Relaxed structures: Fr2NaFeCl6

One point defect at a time was put into Fr2NaFeCl6: Cl vacancy; Fe interstitial; O interstitial. The perfect cell has 30 atoms. Its lattice was held, and the atoms relaxed.

A neutral Cl vacancy in Fr2NaFeCl6 (Fm-3m), 30-atom cell, spin-polarized, relaxed in r2SCAN:
{"group": "Fmm2", "cell": {"a": 10.457, "b": 31.37, "c": 10.457}, "sites": [["Cl", "4a", 0, 0, 0.4118], ["Cl", "8c", 0, 0.0725, 0.1407], ["Cl", "8c", 0, 0.0884, 0.6732], ["Cl", "8c", 0, 0.1654, 0.435], ["Cl", "8c", 0, 0.1663, 0.8996], ["Cl", "8c", 0, 0.2428, 0.6665], ["Cl", "8d", 0.2342, 0, 0.1682], ["Cl", "16e", 0.2322, 0.166, 0.6666], ["Fe", "4a", 0, 0, 0.1927], ["Fe", "8c", 0, 0.1666, 0.669], ["Fr", "8b", 0.25, 0.25, 0.4168], ["Fr", "16e", 0.2427, 0.0857, 0.4148], ["Na", "4a", 0, 0, 0.6631], ["Na", "8c", 0, 0.1676, 0.1662]]}

A neutral Cl vacancy in Fr2NaFeCl6 (Fm-3m), 30-atom cell, spin-polarized, relaxed in PBEsol:
{"group": "Fmm2", "cell": {"a": 10.337, "b": 31.01, "c": 10.337}, "sites": [["Cl", "4a", 0, 0, 0.4099], ["Cl", "8c", 0, 0.072, 0.1368], ["Cl", "8c", 0, 0.0876, 0.6746], ["Cl", "8c", 0, 0.1651, 0.4348], ["Cl", "8c", 0, 0.1663, 0.9007], ["Cl", "8c", 0, 0.2431, 0.6665], ["Cl", "8d", 0.2314, 0, 0.1674], ["Cl", "16e", 0.2315, 0.1657, 0.6668], ["Fe", "4a", 0, 0, 0.1923], ["Fe", "8c", 0, 0.1666, 0.6698], ["Fr", "8b", 0.25, 0.25, 0.4171], ["Fr", "16e", 0.2418, 0.0866, 0.4148], ["Na", "4a", 0, 0, 0.666], ["Na", "8c", 0, 0.1677, 0.1669]]}

A neutral Fe interstitial in Fr2NaFeCl6 (Fm-3m), 30-atom cell, spin-polarized, relaxed in r2SCAN:
{"group": "Immm", "cell": {"a": 7.394, "b": 7.394, "c": 31.37}, "sites": [["Cl", "4j", 0, 0.5, 0.0748], ["Cl", "4j", 0, 0.5, 0.2562], ["Cl", "4j", 0, 0.5, 0.4103], ["Cl", "8n", 0.2342, 0.2232, 0.5], ["Cl", "16o", 0.2375, 0.2677, 0.3324], ["Fe", "2c", 0, 0, 0.5], ["Fe", "2d", 0, 0.5, 0], ["Fe", "4j", 0, 0.5, 0.3317], ["Fr", "4i", 0, 0, 0.0878], ["Fr", "4i", 0, 0, 0.2497], ["Fr", "4i", 0, 0, 0.4001], ["Na", "2b", 0, 0.5, 0.5], ["Na", "4j", 0, 0.5, 0.1685]]}

A neutral O interstitial in Fr2NaFeCl6 (Fm-3m), 30-atom cell, spin-polarized, relaxed in r2SCAN:
{"group": "Immm", "cell": {"a": 7.394, "b": 7.394, "c": 31.37}, "sites": [["Cl", "4j", 0, 0.5, 0.077], ["Cl", "4j", 0, 0.5, 0.2555], ["Cl", "4j", 0, 0.5, 0.4083], ["Cl", "8n", 0.2253, 0.265, 0], ["Cl", "16o", 0.2327, 0.2716, 0.3314], ["Fe", "2d", 0, 0.5, 0], ["Fe", "4j", 0, 0.5, 0.3319], ["Fr", "4i", 0, 0, 0.0848], ["Fr", "4i", 0, 0, 0.2502], ["Fr", "4i", 0, 0, 0.407], ["Na", "2b", 0, 0.5, 0.5], ["Na", "4j", 0, 0.5, 0.1668], ["O", "2c", 0, 0, 0.5]]}

A neutral O interstitial in Fr2NaFeCl6 (Fm-3m), 30-atom cell, spin-polarized, relaxed in PBEsol:
{"group": "Immm", "cell": {"a": 7.309, "b": 7.309, "c": 31.01}, "sites": [["Cl", "4j", 0, 0.5, 0.0769], ["Cl", "4j", 0, 0.5, 0.2555], ["Cl", "4j", 0, 0.5, 0.4087], ["Cl", "8n", 0.2274, 0.2668, 0], ["Cl", "16o", 0.233, 0.2713, 0.3315], ["Fe", "2d", 0, 0.5, 0], ["Fe", "4j", 0, 0.5, 0.3321], ["Fr", "4i", 0, 0, 0.085], ["Fr", "4i", 0, 0, 0.2502], ["Fr", "4i", 0, 0, 0.4071], ["Na", "2b", 0, 0.5, 0.5], ["Na", "4j", 0, 0.5, 0.1669], ["O", "2c", 0, 0, 0.5]]}
